Relaxed structures: R3m MoS2(0001) on P4/nmm ThOS(001)

9 cells of MoS2(0001) on 5 of ThOS(001), with [10-10] along [110]; the film is strained by +1.9% and −1.9% in the plane and +0.5% along its normal. The learned potential PET-MAD placed the film on the substrate, for up to three pairs of terminations. DFT then relaxed up to 6 Å on each side of the interface, with the rest of the substrate held and the rest of the film rigid, and the same atoms of each slab alone.

The interface (36 Mo, 40 O, 112 S and 40 Th atoms), relaxed in r2SCAN+rVV10:
228
Lattice="3.9669 3.9669 0 -11.9007 7.9338 0 0 0 64" pbc="T T F"
S -1.99 3.97 7.125
S 1.977 3.97 7.125
S -9.924 7.937 7.125
S -5.957 7.937 7.125
S -1.99 7.937 7.125
Th -0.001 1.981 8.255
Th -7.935 5.948 8.255
Th -3.968 5.948 8.255
Th -0.001 5.948 8.255
Th -7.935 9.915 8.255
O -1.981 1.984 9.586
O 1.986 1.984 9.586
O -3.965 3.967 9.584
O 0.002 3.967 9.584
O -5.948 5.951 9.586
O -1.981 5.951 9.586
O -11.898 7.934 9.584
O -7.931 7.934 9.584
O -3.964 7.934 9.584
O -5.948 9.918 9.586
Th -5.95 3.969 10.926
Th -1.983 3.969 10.926
Th 1.984 3.969 10.926
Th -9.916 7.935 10.926
Th -5.95 7.935 10.926
S 0 1.983 12.012
S -7.934 5.95 12.012
S -3.967 5.95 12.012
S 0 5.95 12.012
S -7.934 9.917 12.012
S -5.95 3.967 13.889
S -1.983 3.967 13.889
S 1.983 3.967 13.889
S -9.917 7.934 13.889
S -5.95 7.934 13.889
Th 0 1.983 14.976
Th -7.934 5.95 14.976
Th -3.967 5.95 14.976
Th 0 5.95 14.976
Th -7.934 9.917 14.976
O 0 0 16.327
O -1.983 1.983 16.327
O 1.983 1.983 16.327
O -3.967 3.967 16.327
O 0 3.967 16.327
O -5.95 5.95 16.327
O -1.983 5.95 16.327
O -7.934 7.934 16.327
O -3.967 7.934 16.327
O -5.95 9.917 16.327
Th -5.95 3.967 17.678
Th -1.983 3.967 17.678
Th 1.983 3.967 17.678
Th -9.917 7.934 17.678
Th -5.95 7.934 17.678
S 0 1.983 18.765
S -7.934 5.95 18.765
S -3.967 5.95 18.765
S 0 5.95 18.765
S -7.934 9.917 18.765
S -5.95 3.967 20.642
S -1.983 3.967 20.642
S 1.983 3.967 20.642
S -9.917 7.934 20.642
S -5.95 7.934 20.642
Th 0 1.983 21.729
Th -7.934 5.95 21.729
Th -3.967 5.95 21.729
Th 0 5.95 21.729
Th -7.934 9.917 21.729
O 0 0 23.08
O -1.983 1.983 23.08
O 1.983 1.983 23.08
O -3.967 3.967 23.08
O 0 3.967 23.08
O -5.95 5.95 23.08
O -1.983 5.95 23.08
O -7.934 7.934 23.08
O -3.967 7.934 23.08
O -5.95 9.917 23.08
Th -5.95 3.967 24.431
Th -1.983 3.967 24.431
Th 1.983 3.967 24.431
Th -9.917 7.934 24.431
Th -5.95 7.934 24.431
S 0 1.983 25.518
S -7.934 5.95 25.518
S -3.967 5.95 25.518
S 0 5.95 25.518
S -7.934 9.917 25.518
S -5.95 3.967 27.395
S -1.983 3.967 27.395
S 1.983 3.967 27.395
S -9.917 7.934 27.395
S -5.95 7.934 27.395
Th 0.001 1.985 28.473
Th -7.932 5.952 28.474
Th -3.965 5.952 28.474
Th 0.001 5.952 28.474
Th -7.933 9.918 28.474
O 0.001 0.003 29.808
O -1.98 1.985 29.808
O 1.984 1.985 29.816
O -3.965 3.97 29.809
O 0.001 3.968 29.817
O -5.948 5.952 29.812
O -1.982 5.952 29.816
O -7.932 7.936 29.814
O -3.966 7.936 29.813
O -5.948 9.919 29.81
Th -5.948 3.97 31.156
Th -1.983 3.967 31.157
Th 1.987 3.971 31.155
Th -9.917 7.935 31.156
Th -5.948 7.936 31.157
S -0.011 1.973 32.287
S -3.971 5.948 32.284
S -7.93 5.952 32.282
S 0.019 5.968 32.277
S -7.92 9.933 32.278
S -1.998 2.059 35.357
S 1.102 2.95 35.361
S -4.203 4.252 35.358
S -1.129 5.132 35.357
S -6.395 6.472 35.362
S -3.309 7.357 35.362
S -8.616 8.654 35.358
S -5.534 9.545 35.359
S -7.722 11.755 35.358
Mo -0.682 3.37 36.91
Mo 2.409 4.259 36.915
Mo -5.966 4.697 36.916
Mo -2.889 5.574 36.911
Mo 0.196 6.452 36.91
Mo -8.177 6.893 36.911
Mo -5.086 7.783 36.915
Mo -10.378 9.102 36.912
Mo -7.299 9.98 36.911
S -1.997 2.059 38.465
S 1.092 2.942 38.464
S -4.199 4.257 38.465
S -1.119 5.139 38.462
S -6.403 6.468 38.466
S -3.315 7.347 38.466
S -8.61 8.664 38.464
S -5.527 9.55 38.465
S -7.724 11.754 38.465
S -0.195 1.654 41.547
S -2.399 3.858 41.547
S 0.686 4.739 41.547
S -7.688 5.18 41.547
S -4.603 6.062 41.547
S -1.517 6.943 41.547
S -9.892 7.384 41.547
S -6.807 8.265 41.547
S -9.01 10.469 41.547
Mo -1.965 2.088 43.103
Mo 1.12 2.97 43.103
Mo -4.169 4.292 43.103
Mo -1.084 5.173 43.103
Mo -6.373 6.496 43.103
Mo -3.288 7.377 43.103
Mo -11.662 7.818 43.103
Mo -8.577 8.7 43.103
Mo -5.491 9.581 43.103
S -0.195 1.654 44.657
S -2.398 3.858 44.657
S 0.687 4.739 44.657
S -7.688 5.18 44.657
S -4.602 6.062 44.657
S -1.517 6.943 44.657
S -9.891 7.384 44.657
S -6.806 8.265 44.657
S -9.01 10.469 44.657
S -3.721 2.535 47.779
S -0.636 3.417 47.779
S 2.449 4.299 47.779
S -5.925 4.739 47.779
S -2.84 5.621 47.779
S -8.129 6.943 47.779
S -5.044 7.825 47.779
S -10.333 9.147 47.779
S -7.247 10.029 47.779
Mo -0.202 1.647 49.335
Mo -2.406 3.851 49.335
Mo 0.679 4.733 49.335
Mo -7.695 5.173 49.335
Mo -4.61 6.055 49.335
Mo -1.524 6.937 49.335
Mo -9.899 7.377 49.335
Mo -6.814 8.259 49.335
Mo -9.017 10.463 49.335
S -3.721 2.535 50.889
S -0.635 3.417 50.889
S 2.45 4.298 50.889
S -5.925 4.739 50.889
S -2.839 5.621 50.889
S -8.128 6.943 50.889
S -5.043 7.825 50.889
S -10.332 9.147 50.889
S -7.247 10.028 50.889
S -1.941 2.121 53.924
S 1.144 3.003 53.924
S -4.145 4.325 53.924
S -1.06 5.207 53.924
S -6.349 6.529 53.924
S -3.264 7.411 53.924
S -11.638 7.851 53.924
S -8.553 8.733 53.924
S -5.468 9.614 53.924
Mo -3.712 2.554 55.477
Mo -0.627 3.435 55.477
Mo 2.458 4.317 55.477
Mo -5.916 4.758 55.477
Mo -2.831 5.639 55.477
Mo -8.12 6.961 55.477
Mo -5.035 7.843 55.477
Mo -10.324 9.165 55.477
Mo -7.238 10.047 55.477
S -1.941 2.12 57.032
S 1.144 3.002 57.032
S -4.145 4.324 57.032
S -1.06 5.206 57.032
S -6.349 6.528 57.032
S -3.263 7.41 57.032
S -11.638 7.85 57.032
S -8.553 8.732 57.032
S -5.467 9.613 57.032

The strained slab of R3m MoS2(0001) alone (36 Mo and 72 S atoms), relaxed in r2SCAN+rVV10:
108
Lattice="3.9669 3.9669 0 -11.9007 7.9338 0 0 0 35.84" pbc="T T F"
S -1.98 2.067 7.103
S 1.107 2.949 7.103
S -4.183 4.271 7.104
S -1.098 5.152 7.103
S -6.387 6.475 7.103
S -3.302 7.356 7.103
S -11.677 7.798 7.103
S -8.591 8.68 7.103
S -5.506 9.56 7.103
Mo -3.751 2.5 8.658
Mo -0.666 3.381 8.657
Mo 2.42 4.263 8.658
Mo -5.954 4.704 8.658
Mo -2.869 5.586 8.657
Mo -8.159 6.908 8.657
Mo -5.073 7.79 8.657
Mo -10.363 9.112 8.658
Mo -7.277 9.993 8.657
S -1.98 2.068 10.212
S 1.105 2.949 10.21
S -4.184 4.271 10.211
S -1.098 5.153 10.211
S -6.388 6.476 10.211
S -3.302 7.357 10.211
S -11.676 7.798 10.211
S -8.591 8.68 10.211
S -5.506 9.562 10.21
S -0.206 1.641 13.253
S -2.409 3.845 13.253
S 0.676 4.726 13.253
S -7.699 5.167 13.253
S -4.613 6.049 13.253
S -1.528 6.93 13.253
S -9.902 7.371 13.253
S -6.817 8.252 13.253
S -9.021 10.456 13.253
Mo -1.976 2.075 14.808
Mo 1.11 2.957 14.808
Mo -4.179 4.279 14.808
Mo -1.094 5.16 14.808
Mo -6.383 6.483 14.808
Mo -3.298 7.364 14.808
Mo -11.672 7.805 14.808
Mo -8.587 8.687 14.808
Mo -5.502 9.568 14.808
S -0.205 1.641 16.363
S -2.409 3.845 16.363
S 0.676 4.726 16.363
S -7.698 5.167 16.363
S -4.613 6.048 16.363
S -1.527 6.93 16.363
S -9.902 7.371 16.363
S -6.817 8.252 16.363
S -9.02 10.456 16.363
S -3.732 2.522 19.485
S -0.646 3.404 19.485
S 2.439 4.285 19.485
S -5.936 4.726 19.485
S -2.85 5.608 19.485
S -8.139 6.93 19.485
S -5.054 7.812 19.485
S -10.343 9.134 19.485
S -7.258 10.016 19.485
Mo -0.213 1.634 21.04
Mo -2.417 3.838 21.04
Mo 0.669 4.72 21.04
Mo -7.706 5.16 21.04
Mo -4.62 6.042 21.04
Mo -1.535 6.923 21.04
Mo -9.909 7.364 21.04
Mo -6.824 8.246 21.04
Mo -9.028 10.45 21.04
S -3.731 2.522 22.594
S -0.646 3.404 22.594
S 2.439 4.285 22.594
S -5.935 4.726 22.594
S -2.85 5.608 22.594
S -8.139 6.93 22.594
S -5.053 7.811 22.594
S -10.343 9.134 22.594
S -7.257 10.015 22.594
S -1.952 2.108 25.63
S 1.133 2.99 25.63
S -4.156 4.312 25.63
S -1.07 5.194 25.63
S -6.359 6.516 25.63
S -3.274 7.398 25.63
S -11.649 7.838 25.63
S -8.563 8.72 25.63
S -5.478 9.601 25.63
Mo -3.723 2.541 27.183
Mo -0.637 3.422 27.183
Mo 2.448 4.304 27.183
Mo -5.927 4.744 27.183
Mo -2.841 5.626 27.183
Mo -8.13 6.948 27.183
Mo -5.045 7.83 27.183
Mo -10.334 9.152 27.183
Mo -7.249 10.034 27.183
S -1.952 2.107 28.737
S 1.134 2.989 28.737
S -4.155 4.311 28.737
S -1.07 5.193 28.737
S -6.359 6.515 28.737
S -3.274 7.397 28.737
S -11.648 7.837 28.737
S -8.563 8.719 28.737
S -5.478 9.6 28.737
